Relaxed structures: amorphous Al37B33Si22La8 oxide

A learned potential made each cell by melting and quenching, and DFT then relaxed it at 0 K.

A cell of the glass, with its volume free (Al14B13La3O61Si8), relaxed in r2SCAN+rVV10:
99
Lattice="10.6829 0 0 0 10.6829 0 0 0 10.6829" pbc="T T T"
B 0.178 3.234 0.01
Al 4.216 6.032 0.164
B 1.535 8.526 0.37
O 1.259 2.591 0.51
O 7.459 7.915 0.637
O 5.408 9.326 0.711
Al 6.336 3.909 0.77
O 9.293 10.424 0.814
O 10.086 4.01 0.914
O 7.44 5.275 0.936
O 2.66 8.933 0.945
O 0.257 8.761 0.973
O 2.709 5.65 1.071
La 0.057 6.347 1.233
O 5.092 7.138 1.179
B 6.247 8.172 1.35
B 10.133 9.739 1.576
Al 4.036 8.54 1.939
Al 1.627 2.396 2.178
O 5.432 3.571 2.227
B 2.433 4.925 2.168
O 3.013 3.639 2.399
Al 9.498 3.551 2.543
O 6.393 8.445 2.704
O 2.179 0.915 2.821
B 4.382 4.007 2.872
O 4.357 10.057 2.902
O 7.99 2.861 3.017
O 1.432 5.286 2.996
O 10.193 9.836 2.958
O 0.191 2.641 3.154
O 9.416 5.238 3.158
O 3.552 7.536 3.322
O 0.26 7.573 3.413
Al 6.016 9.841 3.63
Si 3.427 0.431 3.702
O 6.952 0.563 3.669
O 4.303 5.009 3.802
B 10.628 8.841 3.885
O 4.425 1.58 4.18
Si 7.595 1.882 4.246
Al 1.006 6.298 4.375
Si 3.904 6.468 4.446
B 9.13 5.338 4.487
La 0.261 0.86 4.896
O 2.722 10.431 4.998
O 7.991 5.02 5.092
O 0.057 9.212 5.147
O 8.868 1.636 5.185
O 10.277 5.656 5.314
O 2.477 6.393 5.333
O 5.599 9.467 5.278
O 5.164 6.799 5.441
O 6.5 2.659 5.51
Al 4.735 2.156 5.776
O 3.324 3.124 5.966
Si 5.506 8.186 6.23
Al 7.431 3.971 6.338
O 1.135 3.813 6.511
Al 3.427 10.022 6.521
B 2.495 3.876 6.718
Al 10.394 4.704 6.848
O 4.37 0.792 7.015
O 4.114 8.495 7.043
O 6.859 8.083 7.146
O 9.016 3.549 7.152
O 0.104 1.186 7.358
O 6.31 4.878 7.529
O 1.993 9.868 7.54
O 3.012 4.733 7.673
O 8.401 5.982 7.77
La 2.291 7.129 7.975
O 10.67 5.949 8.119
Al 9.702 2.293 8.217
B 7.088 5.826 8.164
B 7.203 8.914 8.237
Si 1.206 0.387 8.298
O 4.774 2.847 8.362
Si 3.98 1.477 8.515
O 2.363 1.509 8.618
Al 4.567 4.604 8.621
B 9.446 6.209 8.644
O 8.463 9.116 8.695
O 6.112 9.506 8.82
O 8.602 1.258 9.186
O 4.021 6.347 9.151
O 6.674 6.4 9.314
O 10.524 3.248 9.384
O 0.326 10.455 9.474
O 4.442 0.527 9.741
Al 9.289 10.288 9.737
O 9.181 6.482 9.974
B 7.575 1.645 10.101
O 1.416 7.534 10.12
Si 5.708 10.303 10.163
O 7.324 2.897 10.422
O 5.006 4.497 10.421
O 6.915 0.575 10.628
Si 7.622 6.49 10.629

A cell of the glass, with its volume free (Al14B13La3O63Si9), relaxed in r2SCAN+rVV10:
102
Lattice="10.8253 0 0 0 10.8253 0 0 0 10.8253" pbc="T T T"
O 4.755 10.412 0.027
B 9.489 5.431 0.29
B 9.85 1.385 0.43
O 10.568 0.216 0.627
O 2.052 2.068 0.936
B 4.913 4.362 1.026
O 4.291 8.013 1.109
O 1.709 7.12 1.192
O 5.272 2.988 1.284
O 9.288 2.062 1.483
O 9.12 5.2 1.558
O 4.999 5.277 2.014
Si 2.925 7.873 1.952
O 9.135 7.461 2.211
O 2.423 9.389 2.223
B 5.929 2.64 2.412
B 8.582 6.256 2.355
La 4.458 10.58 2.395
Al 1.938 2.502 2.629
La 10.714 9.127 2.58
O 6.27 1.327 2.735
O 2.307 4.141 2.782
Si 9.703 1.82 3.037
O 9.357 0.202 3.293
O 0.413 2.047 3.308
O 7.57 5.887 3.257
O 2.882 6.988 3.324
O 6.266 3.473 3.446
O 3.149 1.458 3.486
Al 5.827 5.298 3.565
Al 2.045 5.43 3.802
O 8.672 2.597 4.014
O 5.276 7.025 4.232
Al 7.055 1.817 4.331
O 5.904 9.249 4.314
B 8.598 10.43 4.303
O 8.908 9.09 4.446
O 0.622 5.891 4.596
O 0.711 9.446 4.633
B 6.201 7.925 4.682
O 7.653 0.261 4.952
O 4.857 0.384 5.01
Al 3.639 7.303 4.981
O 3.295 9.003 5.045
Si 3.459 1.313 5.108
O 3.203 5.497 5.235
La 8.164 4.663 5.255
O 5.866 4.903 5.442
B 5.396 10.006 5.38
O 7.178 7.579 5.543
Si 1.907 9.684 5.647
O 2.31 0.453 5.821
O 3.819 2.692 5.782
Si 8.691 8.184 5.797
O 6.616 2.46 5.91
O 9.493 6.811 5.95
O 10.281 4.035 6.211
Al 0.051 5.712 6.211
Al 5.204 3.553 6.404
O 5.5 9.416 6.619
Si 3.058 5.562 6.859
O 3.421 7.137 6.993
O 8.91 9.236 6.981
O 1.64 9.071 7.122
B 9.794 3.208 7.201
O 1.501 5.373 7.287
O 8.466 3.397 7.499
Al 7.209 2.172 7.572
O 3.984 4.529 7.67
O 10.559 2.245 7.752
B 4.877 9.754 7.787
O 7.763 0.626 7.985
O 4.549 0.182 8.07
O 5.791 3.011 8.159
O 10.112 5.705 8.233
Si 8.72 10.215 8.245
Al 2.645 8.341 8.32
O 8.192 7.098 8.624
O 4.454 8.722 8.717
O 10.211 10.779 8.709
B 10.508 1.492 8.931
B 8.959 6.021 8.923
Al 0.866 5.32 8.99
Al 4.483 3.581 9.158
O 1.76 6.994 9.328
O 8.093 9.318 9.441
O 1.081 1.297 9.466
B 7.574 8.041 9.469
Al 3.692 0.252 9.589
O 3.485 2.092 9.613
O 2.321 9.851 9.607
O 1.578 3.922 9.706
O 9.692 1.96 10.01
Al 0.609 10.309 10.023
O 8.64 5.305 10.072
Si 1.967 2.466 10.225
O 6.515 7.797 10.245
Al 5.053 8.671 10.488
O 4.542 4.584 10.555
O 0.093 8.668 10.597
O 10.802 5.897 10.695
Si 0.861 7.295 10.687

A cell of the glass, with its volume free (Al15B12La3O61Si8), relaxed in r2SCAN+rVV10:
99
Lattice="10.6863 0 0 0 10.6863 0 0 0 10.6863" pbc="T T T"
B 4.299 6.345 0.082
Si 0.649 8.106 0.142
O 8.508 0.755 0.223
O 6.944 2.917 0.154
O 8.136 5.496 0.244
Al 9.843 5.296 0.323
O 5.642 6.19 0.343
O 7.339 8.356 0.474
O 10.398 9.437 0.516
O 4.321 3.336 0.649
O 1.224 4.464 0.578
Si 7.898 1.984 1.077
Al 2.958 4.263 1.128
O 3.436 5.943 1.082
O 0.956 7.784 1.729
B 7.841 8.707 1.697
O 8.979 2.983 1.813
La 6.361 4.467 1.952
O 9.966 5.574 2.076
O 9.028 8.001 2.143
O 6.922 1.56 2.305
Al 10.546 9.098 2.45
O 7.468 9.69 2.476
O 0.61 0.066 2.715
O 2.724 4.036 2.87
Si 8.915 6.506 2.922
O 3.162 1.297 2.992
O 7.379 6.197 3.025
O 2.608 9.311 3.184
Si 2.107 0.179 3.334
La 1.316 5.804 3.346
Al 7.448 0.401 3.493
Al 9.074 2.867 3.6
Al 3.57 2.818 3.82
O 5.235 3.389 3.904
O 9.097 1.11 3.963
B 3.304 8.625 4.13
O 7.563 3.534 4.192
O 10.484 3.676 4.297
O 9.736 6.643 4.314
O 10.144 9.14 4.27
O 3.05 7.322 4.473
Al 10.386 0.144 4.741
B 6.33 3.409 4.785
O 4.219 9.35 4.836
O 6.673 0.182 4.999
O 1.576 0.445 4.958
O 2.941 2.596 5.428
O 7.535 8.597 5.351
Al 9.348 7.932 5.498
B 0.103 4.016 5.6
O 5.606 7.064 5.634
O 1.111 5.002 5.679
B 6.883 7.39 5.759
Al 3.956 6.873 5.996
B 7.002 9.955 5.966
O 6.107 3.4 6.108
Si 2.444 1.296 6.17
O 7.854 6.627 6.354
Si 4.331 9.613 6.421
O 10.187 0.182 6.458
O 3.166 5.535 6.65
O 3.616 0.316 6.72
O 10.262 3.492 6.702
B 1.833 5.443 6.835
O 5.858 9.589 6.893
O 10.196 7.97 6.998
O 7.951 10.315 7.015
O 3.544 8.308 7.124
B 9.288 10.49 7.345
O 1.571 1.536 7.488
Si 6.472 3.673 7.669
B 7.668 6.214 7.77
O 6.617 5.275 7.942
O 1.176 5.848 7.937
O 7.9 2.992 8.074
Al 9.353 3.902 8.106
O 9.021 5.65 8.12
Al 10.412 6.773 8.205
O 5.259 3.093 8.538
O 7.403 7.375 8.697
O 9.433 10.267 8.704
Al 3.243 8.233 8.949
Si 1.801 1.689 9.074
La 6.993 9.8 9.152
O 1.943 3.296 9.347
O 4.347 9.555 9.337
O 3.113 0.924 9.588
O 3.92 6.814 9.567
B 4.242 0.181 9.68
O 10.297 4.035 9.692
O 1.717 8.542 9.723
O 0.578 1.268 9.991
O 5.402 0.784 10.085
B 0.953 3.896 10.052
O 10.475 6.867 10.112
Al 10 0.172 10.228
Al 5.348 2.57 10.162
Al 7.143 6.754 10.334

A cell of the glass, with its volume free (Al14B13La3O63Si9), relaxed in r2SCAN+rVV10:
102
Lattice="10.8865 0 0 0 10.8865 0 0 0 10.8865" pbc="T T T"
B 4.288 0.71 0.036
B 2.44 7.965 0.091
O 7.052 0.122 0.579
O 1.159 0.218 0.627
O 4.882 1.904 0.603
O 1.597 3.131 0.61
O 3.727 10.644 0.725
Al 4.925 3.733 0.846
O 6.732 3.436 1.101
B 7.858 10.084 1.321
Al 6.512 1.624 1.373
O 7.471 8.772 1.444
Al 1.332 1.76 1.545
O 5.087 7.297 1.476
O 2.488 8.308 1.47
O 7.452 6.052 1.585
O 9.728 7.284 1.649
O 8.985 10.569 1.848
O 9.108 3.913 1.935
Al 2.509 10.207 2.023
Si 7.591 4.512 2.055
Si 8.191 7.439 2.077
O 10.666 1.766 2.482
O 4.411 3.917 2.459
La 0.712 6.603 2.573
Al 3.95 7.788 2.648
O 2.452 1.1 2.682
O 3.08 6.186 2.92
Al 10.181 0.099 2.962
O 0.797 9.839 3.043
O 6.646 1.503 3.053
Si 10.006 3.182 3.059
O 0.336 4.204 3.324
O 3.622 9.503 3.257
Si 3.667 4.791 3.544
O 7.117 4.427 3.588
O 8.119 7.484 3.725
O 2.513 3.722 4.105
Al 2.815 1.902 4.214
O 4.879 7.765 4.327
O 10.384 7.917 4.349
O 9.22 2.792 4.375
Si 5.96 1.113 4.457
O 4.435 1.573 4.619
B 1.149 4.348 4.582
B 9.157 7.243 4.576
Si 0.201 9.397 4.564
O 9.959 10.533 4.647
Al 4.636 9.534 4.714
O 6.093 10.432 4.721
O 1.25 5.723 4.825
Al 7.702 3.45 4.855
O 4.515 5.219 4.855
O 1.539 1.483 5.293
O 6.854 2.017 5.534
O 9.157 6.294 5.52
Si 4.533 6.685 5.508
O 1.285 9.131 5.693
O 0.684 3.66 5.761
B 0.705 2.264 6.025
O 3.097 7.203 6.125
O 3.778 9.711 6.228
O 7.67 4.09 6.554
O 5.676 6.756 6.609
Si 2.585 8.728 6.591
O 10.809 1.807 7.007
Al 8.542 5.574 6.953
Al 7.104 2.53 7.241
La 1.264 5.756 7.175
B 6.548 7.603 7.22
O 3.327 4.616 7.393
O 6.465 8.917 7.39
O 7.653 6.881 7.734
O 5.654 1.947 7.976
O 9.842 5.208 8.066
O 2.053 8.363 8.062
O 8.238 1.694 8.232
Al 9.914 1.129 8.261
B 2.907 3.762 8.308
O 9.353 10.369 8.521
O 10.627 8.329 8.595
B 4.566 1.804 8.745
O 1.596 3.932 8.761
O 3.53 2.646 8.901
B 9.536 9.061 8.913
La 6.908 10.488 8.895
B 1.063 8.803 9.057
O 1.093 10.266 9.196
B 9.448 4.896 9.399
O 4.553 0.629 9.542
Al 7.662 7.027 9.538
O 8.454 8.593 9.633
O 0.137 1.436 9.723
O 8.372 5.527 9.925
O 6.021 7.321 9.904
Al 0.701 3.162 10.028
O 10.097 3.967 10.098
B 0.835 0.261 10.164
O 3.429 7.293 10.351
O 1.272 8.219 10.366
O 4.774 5.103 10.749
Si 4.884 6.726 10.876

A cell of the glass, with its volume free (Al14B13La3O61Si8), relaxed in r2SCAN+rVV10:
99
Lattice="10.7316 0 0 0 10.7316 0 0 0 10.7316" pbc="T T T"
Si 10.375 5.372 0.033
O 3.286 0.058 0.066
B 6.956 0.996 0.111
O 9.653 1.964 0.162
O 7.342 4.006 0.155
B 0.064 2.755 0.388
O 7.293 8.774 0.465
La 9.505 8.701 0.597
O 10.283 3.983 0.945
O 0.359 6.525 0.859
Al 8.401 2.903 1.189
O 7.392 1.398 1.287
Al 3.431 7.055 1.351
Al 2.845 10.336 1.662
O 1.275 0.242 1.922
O 4.948 6.64 2.032
O 3.082 8.63 2.012
O 2.406 5.956 2.388
O 7.633 6.346 2.49
Al 0.734 6.552 2.581
O 0.278 8.209 2.773
O 3.953 0.236 2.944
O 8.522 3.463 2.895
B 0.621 0.663 3.01
O 10.676 1.828 3.019
Si 6.124 6.472 3.047
O 8.965 9.58 3.263
B 5.193 0.736 3.371
Al 7.916 4.963 3.53
B 3.005 5.382 3.53
O 5.418 2.039 3.609
O 3.412 4.133 3.615
O 6.104 4.878 3.746
O 6.101 10.457 3.682
O 0.198 5.622 3.901
Si 10.405 9.168 3.928
Al 9.526 2.507 4.093
O 0.564 10.518 4.133
Al 4.939 3.563 4.192
O 5.958 7.504 4.295
La 4.075 8.891 4.278
Al 7.771 10.393 4.281
O 3.183 6.336 4.542
O 8.373 1.3 4.668
O 8.539 5.69 4.983
Si 10.085 5.213 5.223
O 10.119 3.604 5.313
O 10.444 8.38 5.331
B 2.958 6.329 5.927
O 7.942 9.657 5.86
O 5.022 3.688 6.016
O 7.396 3.342 6.142
Al 7.641 1.632 6.254
O 2.7 7.649 6.284
B 6.348 4.098 6.394
O 4.957 9.313 6.35
O 10.566 6.072 6.542
La 6.89 7.636 6.486
O 6.069 0.993 6.564
O 3.002 5.32 6.77
Si 10.419 7.681 6.789
O 6.459 5.33 6.996
Al 3.83 3.931 7.423
Si 5.572 10.428 7.359
O 8.712 0.963 7.454
B 2.259 8.08 7.538
O 9.098 8.153 7.597
O 0.922 8.216 7.706
Al 8.482 9.907 7.74
O 2.741 2.795 8.026
O 6.758 9.592 8.152
O 5.031 6.686 8.251
B 5.916 5.528 8.385
O 4.508 0.239 8.474
O 10.419 2.679 8.491
O 3.114 8.408 8.517
O 5.219 4.214 8.661
O 1.216 0.457 8.81
B 9.97 3.961 8.783
Al 1.432 2.226 8.922
O 8.635 4.183 8.883
Al 9.126 1.349 9.156
O 0.165 4.885 9.295
O 6.904 5.833 9.325
Si 4.183 7.522 9.363
O 9.18 10.304 9.434
O 7.29 1.689 9.647
B 1.107 10.209 9.62
Al 6.124 3.181 9.836
B 7.946 5.098 9.882
Si 4.501 0.66 10.017
O 5.101 8.562 10.197
O 4.842 2.178 10.393
O 3.386 6.632 10.42
O 0.918 9.261 10.416
O 1.277 2.591 10.644
O 8.879 5.954 10.567
B 6.196 9.209 10.649
O 5.966 10.677 10.68

A cell of the glass, with its volume free (Al15B12La3O63Si9), relaxed in r2SCAN+rVV10:
102
Lattice="10.7402 0 0 0 10.7402 0 0 0 10.7402" pbc="T T T"
O 2.798 6.595 0.073
O 0.444 7.972 0.081
B 3.967 5.994 0.233
O 3.988 4.556 0.266
O 5.14 6.641 0.333
Si 5.851 9.802 0.461
Al 5.586 3.666 0.713
B 6.32 7.073 0.836
Si 8.672 2.482 0.903
Si 0.28 4.113 0.93
O 6.555 8.429 0.919
O 1.307 2.899 1.028
O 4.717 2.205 1.313
O 7.199 3.053 1.41
O 7.284 6.284 1.36
O 0.844 5.535 1.516
B 0.101 8.145 1.463
O 8.906 1.072 1.646
O 9.626 3.665 1.585
O 9.515 8.368 1.792
O 5.952 10.7 1.801
O 1.118 8.001 2.354
Si 4.987 1.129 2.457
Al 8.241 7.219 2.462
O 5.503 4.407 2.561
Al 1.717 6.398 2.756
O 3.285 5.83 3.008
Al 6.737 3.256 3.096
O 3.711 0.466 3.192
La 8.752 10.346 3.297
O 9.244 6.218 3.474
O 7.262 8.212 3.591
O 4.869 8.642 3.561
O 5.996 1.745 3.653
Si 4.457 4.991 3.7
B 10.225 6.872 4.085
B 6.019 8.284 4.135
O 0.737 6.107 4.277
Al 3.842 9.88 4.274
O 9.544 1.921 4.388
O 7.782 3.514 4.436
O 10.239 8.154 4.481
O 3.937 3.722 4.573
B 9.056 3.191 4.723
O 5.361 5.903 4.664
O 1.435 2.185 4.949
O 0.12 10.58 4.897
Si 0.099 1.403 5.284
Al 0.764 9.008 5.304
O 2.551 9.187 5.299
O 9.861 3.926 5.523
O 7.861 10.589 5.494
Al 2.789 3.01 5.622
Al 0.414 5.037 5.64
O 5.893 8.175 5.645
O 4.962 10.384 5.637
La 6.318 1.665 6.219
Al 5.11 6.579 6.227
B 5.173 9.216 6.316
O 1.87 4.373 6.414
O 3.355 6.743 6.607
B 7.911 9.741 6.578
O 3.775 2.015 6.744
O 8.422 8.506 6.673
O 0.985 8.13 6.848
O 10.333 1.548 6.87
O 10.452 6.016 6.882
Al 2.795 8.416 7.077
O 1.931 0.627 7.356
O 4.516 8.817 7.403
O 7.207 3.414 7.534
O 5.726 5.671 7.516
B 3.243 1.053 7.57
Al 2.586 5.519 7.582
B 0.314 7.026 7.64
O 7.214 10.37 7.679
Si 0.504 0.931 8.108
Al 8.421 7.443 8.113
La 9.589 3.741 8.344
Si 6.689 4.742 8.404
O 3.965 0.393 8.522
O 8.065 5.716 8.491
O 1.4 6.46 8.523
O 10.139 7.672 8.561
O 3.516 4.729 8.711
O 10.558 10.379 8.731
O 2.319 9.01 8.841
B 7.119 9.738 8.942
O 0.706 2.159 9.115
O 7.424 8.445 9.111
Al 0.505 8.911 9.282
Si 3.238 10.157 9.656
O 3.301 2.637 9.757
B 3.584 3.928 9.765
O 6.19 4.186 9.836
O 6.658 10.511 9.976
O 8.822 2.571 10.059
O 0.178 4.768 10.135
Al 1.149 6.28 10.384
O 2.118 0.219 10.489
Al 1.888 1.948 10.469
O 4.345 9.55 10.646
